Relaxed structures: I4/m Hf5Te4(110) on Fm-3m Na2O(110)

3 cells of Hf5Te4(110) on 4 of Na2O(110), with [1-1-3] along [1-1-1]; the film is strained by +2.4% and −3.5% in the plane and +0.8% along its normal. The learned potential PET-MAD placed the film on the substrate, for up to three pairs of terminations. DFT then relaxed up to 6 Å on each side of the interface, with the rest of the substrate held and the rest of the film rigid, and the same atoms of each slab alone.

The interface (30 Hf, 80 Na, 40 O and 24 Te atoms), relaxed in r2SCAN+rVV10:
174
Lattice="7.723 5.461 0 -7.723 5.461 0 0 0 46.08" pbc="T T F"
Na 0.003 1.464 6.69
Na -3.86 3.99 6.693
Na 0.002 3.99 6.693
Na 3.864 3.99 6.693
Na -3.859 6.925 6.69
Na 0.003 6.925 6.69
Na 3.864 6.925 6.69
Na 0.002 9.451 6.693
O -1.929 2.729 6.845
O 1.933 2.729 6.845
O -1.929 8.19 6.845
O 1.933 8.19 6.845
O 0 -0.001 8.581
O -3.861 5.46 8.581
O 0 5.46 8.581
O 3.862 5.46 8.581
Na -5.792 4.098 8.665
Na -1.931 4.098 8.665
Na 1.931 4.098 8.665
Na 5.792 4.098 8.665
Na -5.791 6.821 8.666
Na -1.93 6.821 8.666
Na 1.932 6.821 8.666
Na 5.793 6.821 8.666
Na 0 1.367 10.576
O -1.929 2.73 10.594
O 1.932 2.73 10.594
Na -3.862 4.093 10.576
Na 0 4.093 10.576
Na 3.861 4.093 10.576
Na -3.861 6.829 10.576
Na 0 6.829 10.576
Na 3.862 6.829 10.576
O -1.929 8.191 10.594
O 1.932 8.191 10.594
Na 0 9.554 10.576
O 0 0 12.496
Na -1.931 1.365 12.496
Na 1.931 1.365 12.496
Na -5.792 4.096 12.496
Na -1.931 4.096 12.496
Na 1.931 4.096 12.496
Na 5.792 4.096 12.496
O -3.862 5.461 12.496
O 0 5.461 12.496
O 3.862 5.461 12.496
Na -1.931 6.826 12.496
Na 1.931 6.826 12.496
Na 0 1.365 14.427
O -1.931 2.731 14.427
O 1.931 2.731 14.427
Na -3.862 4.096 14.427
Na 0 4.096 14.427
Na 3.862 4.096 14.427
Na -3.862 6.826 14.427
Na 0 6.826 14.427
Na 3.861 6.826 14.427
O -1.931 8.191 14.427
O 1.931 8.191 14.427
Na 0 9.557 14.427
O 0 0 16.357
Na -1.931 1.365 16.357
Na 1.931 1.365 16.357
Na -5.792 4.096 16.357
Na -1.931 4.096 16.357
Na 1.931 4.096 16.357
Na 5.792 4.096 16.357
O -3.862 5.461 16.357
O 0 5.461 16.357
O 3.862 5.461 16.357
Na -1.931 6.826 16.357
Na 1.931 6.826 16.357
Na 0 1.365 18.288
O -1.931 2.731 18.288
O 1.931 2.731 18.288
Na -3.862 4.096 18.288
Na 0 4.096 18.288
Na 3.862 4.096 18.288
Na -3.862 6.826 18.288
Na 0 6.826 18.288
Na 3.861 6.826 18.288
O -1.931 8.191 18.288
O 1.931 8.191 18.288
Na 0 9.557 18.288
O -7.717 5.458 20.143
O 0.006 5.463 20.143
Na -5.761 4.095 20.236
Na -1.955 4.097 20.248
Na 1.941 4.108 20.197
Na 5.772 4.106 20.217
Na -5.777 6.817 20.203
Na -1.957 6.815 20.222
Na 1.963 6.83 20.235
Na 5.765 6.826 20.247
O -3.869 5.46 20.303
O 3.853 5.46 20.299
Na 0.064 1.381 22.026
Na 0.069 4.076 22.03
Na 0.022 6.846 22.015
Na 0.018 9.533 22.017
O -1.922 2.729 22.164
O 1.955 2.729 22.216
Na 3.801 4.055 22.175
Na -3.929 6.845 22.206
O -1.991 8.188 22.167
O 1.914 8.193 22.216
Na -3.893 4.028 22.306
Na 3.823 6.884 22.308
O 0.028 5.476 23.725
O 0.017 10.908 23.725
Na -1.676 1.357 24.047
Na -1.662 4.103 24.049
Na -1.82 6.773 24.03
Na -1.831 9.609 24.03
Na 1.776 4.173 24.338
Na 1.65 6.859 24.272
Na 1.658 9.543 24.261
Na 1.731 1.319 24.353
O -3.861 4.941 24.503
O 3.85 5.981 24.509
Hf -3.688 4.855 26.458
Hf 4.033 6.069 26.463
Te -1.591 2.73 26.702
Te 6.395 4.559 26.864
Te -1.327 6.364 26.865
Hf -3.587 8.192 27.134
Te 2.108 8.193 27.315
Te 1.92 4.537 27.521
Te -5.801 6.384 27.522
Hf -0.621 0.982 28.894
Hf -0.622 4.478 28.893
Hf -0.552 8.192 28.908
Hf -3.185 2.73 29.273
Hf 4.561 4.582 29.334
Hf -3.162 6.339 29.333
Hf -5.704 4.494 29.727
Hf 2.02 6.43 29.727
Hf 2.002 2.732 29.763
Te -0.575 6.353 31.1
Te -0.575 10.028 31.1
Te -0.566 2.729 31.152
Hf -2.717 4.549 31.774
Hf 5.006 6.369 31.774
Hf -2.717 8.189 31.774
Te 2.746 4.554 31.859
Te -4.977 6.375 31.859
Te 2.746 8.195 31.859
Te -1.36 4.547 34.339
Te 6.364 6.367 34.339
Te -1.36 8.187 34.339
Hf -3.62 2.727 34.429
Hf 4.103 4.547 34.429
Hf -3.62 6.367 34.429
Te 1.968 2.716 35.128
Te -5.755 4.536 35.128
Te 1.968 6.357 35.128
Hf -0.63 2.725 36.472
Hf -0.63 6.365 36.472
Hf -0.63 10.006 36.472
Hf -3.167 4.545 36.833
Hf 4.556 6.365 36.833
Hf -3.167 8.185 36.833
Hf 2.021 4.541 37.376
Hf -5.702 6.361 37.376
Hf 2.021 8.182 37.376
Te -0.51 0.903 38.759
Te -0.51 4.544 38.759
Te -0.51 8.184 38.759
Hf -2.687 2.722 39.05
Hf 5.036 4.542 39.05
Hf -2.687 6.363 39.05
Te 2.86 2.722 39.475
Te -4.863 4.542 39.475
Te 2.86 6.362 39.475

The strained slab of I4/m Hf5Te4(110) alone (30 Hf and 24 Te atoms), relaxed in r2SCAN+rVV10:
54
Lattice="7.723 5.461 0 -7.723 5.461 0 0 0 25.92" pbc="T T F"
Te -1.432 2.732 6.589
Te 6.291 4.552 6.589
Te -1.432 6.372 6.589
Hf -3.612 4.552 6.999
Hf 4.111 6.373 6.999
Hf -3.612 8.193 6.999
Te 1.94 4.552 7.337
Te -5.783 6.373 7.337
Te 1.94 8.193 7.337
Hf -0.596 0.911 8.697
Hf -0.596 4.552 8.697
Hf -0.596 8.192 8.697
Hf -3.162 2.731 9.225
Hf 4.561 4.551 9.225
Hf -3.162 6.372 9.225
Hf 1.999 2.732 9.607
Hf -5.724 4.553 9.607
Hf 1.999 6.373 9.607
Te -0.581 2.731 10.935
Te -0.581 6.371 10.935
Te -0.581 10.012 10.935
Hf -2.718 4.55 11.638
Hf 5.005 6.37 11.638
Hf -2.718 8.191 11.638
Te 2.745 4.555 11.723
Te -4.978 6.376 11.723
Te 2.745 8.196 11.723
Te -1.36 4.548 14.203
Te 6.363 6.368 14.203
Te -1.36 8.188 14.203
Hf -3.62 2.728 14.293
Hf 4.103 4.548 14.293
Hf -3.62 6.369 14.293
Te 1.967 2.717 14.992
Te -5.756 4.537 14.992
Te 1.967 6.358 14.992
Hf -0.631 2.726 16.336
Hf -0.631 6.366 16.336
Hf -0.631 10.007 16.336
Hf -3.168 4.546 16.697
Hf 4.555 6.366 16.697
Hf -3.168 8.187 16.697
Hf 2.02 4.542 17.24
Hf -5.703 6.362 17.24
Hf 2.02 8.183 17.24
Te -0.511 0.904 18.623
Te -0.51 4.545 18.623
Te -0.511 8.185 18.623
Hf -2.688 2.723 18.914
Hf 5.035 4.543 18.914
Hf -2.688 6.364 18.914
Te 2.859 2.723 19.339
Te -4.864 4.543 19.339
Te 2.859 6.363 19.339
